Relaxed surfaces of Hf5TiN5 (C2/m)

Miller indices refer to the conventional cell with roughly a = 10.0 Å, b = 4.5 Å, c = 6.3 Å, beta = 108.8°. A slab's termination, or an adsorbate's site, needn't be the most stable one. Unless it was free, the lattice is the bulk crystal's, which may come from another functional.

A (010) slab (20 Hf, 20 N and 4 Ti atoms), relaxed in RPBE:
44
Lattice="6.3838 0 0 -3.1399 9.5477 0 0 0 21.8547" pbc="T T F"
N 1.622 1.588 7.424
N -1.57 4.774 7.42
N 1.622 7.96 7.424
Hf 0 0 7.517
N 4.78 1.596 7.454
N -1.536 7.952 7.454
Hf -0.031 3.131 7.602
Hf 3.245 3.111 7.575
Hf -0.001 6.437 7.575
Hf 3.275 6.417 7.602
Ti 3.192 0 7.747
N 3.237 3.142 9.735
Hf 1.622 4.774 9.741
N 0.006 6.406 9.735
N 3.192 0 9.835
Hf 1.6 1.58 9.831
Hf 4.8 1.582 9.821
N -0.015 3.205 9.755
Ti -1.57 4.774 9.835
N 3.259 6.343 9.755
Hf -1.556 7.966 9.821
Hf 1.644 7.967 9.831
Ti 3.192 0 12.02
Hf 0.022 3.194 12.024
Hf 3.206 3.192 12.034
N -1.57 4.774 12.019
Hf 0.038 6.356 12.034
Hf 3.222 6.354 12.024
Hf 0 0 12.114
N 1.637 1.569 12.1
N 4.768 1.632 12.12
N -1.524 7.915 12.12
N 1.607 7.978 12.1
Ti -1.57 4.774 14.107
Hf 1.653 1.643 14.253
Hf 4.761 1.663 14.28
Hf 1.622 4.774 14.337
Hf -1.517 7.884 14.28
Hf 1.591 7.904 14.253
N 3.192 0 14.435
N 0 3.186 14.431
N 3.225 3.178 14.4
N 0.018 6.37 14.4
N 3.244 6.361 14.431

A (010) slab with CO added as an adsorbate (1 C, 20 Hf, 20 N, 1 O and 4 Ti atoms), relaxed in RPBE with the first 22 atoms held:
46
Lattice="6.3838 0 0 -3.1399 9.5477 0 0 0 21.8547" pbc="T T F"
N 1.622 1.588 6.174
N 4.78 1.596 6.204
N -1.57 4.774 6.17
N -1.536 7.952 6.204
N 1.622 7.96 6.174
Hf 0 0 6.267
Hf 3.245 3.111 6.325
Hf -0.001 6.437 6.325
Hf -0.031 3.131 6.352
Hf 3.275 6.417 6.352
Ti 3.192 0 6.497
N 3.237 3.142 8.485
N -0.015 3.205 8.505
Hf 1.622 4.774 8.491
N 3.259 6.343 8.505
N 0.006 6.406 8.485
N 3.192 0 8.585
Hf 1.6 1.58 8.581
Hf 4.8 1.582 8.571
Ti -1.57 4.774 8.585
Hf -1.556 7.966 8.571
Hf 1.644 7.967 8.581
Ti 3.205 0.004 10.746
Hf 0.02 3.206 10.77
Hf 3.201 3.185 10.78
N 4.812 4.773 10.777
Hf 3.229 6.343 10.768
Hf 0.033 6.359 10.787
N 1.628 7.994 10.831
N 1.636 1.578 10.876
N 4.785 1.615 10.852
N -1.529 7.915 10.89
Hf -3.097 9.544 10.912
Ti -1.569 4.773 12.852
N 3.227 0.002 12.979
Hf 4.75 1.654 12.982
Hf 1.575 7.93 12.961
Hf 1.617 1.589 13.064
Hf 1.606 4.772 13.068
Hf -1.563 7.9 13.085
N -0.016 3.205 13.153
N 3.183 3.204 13.168
N -0.021 6.327 13.173
N 3.231 6.334 13.15
C 3.128 9.544 13.335
O -2.204 9.53 14.384
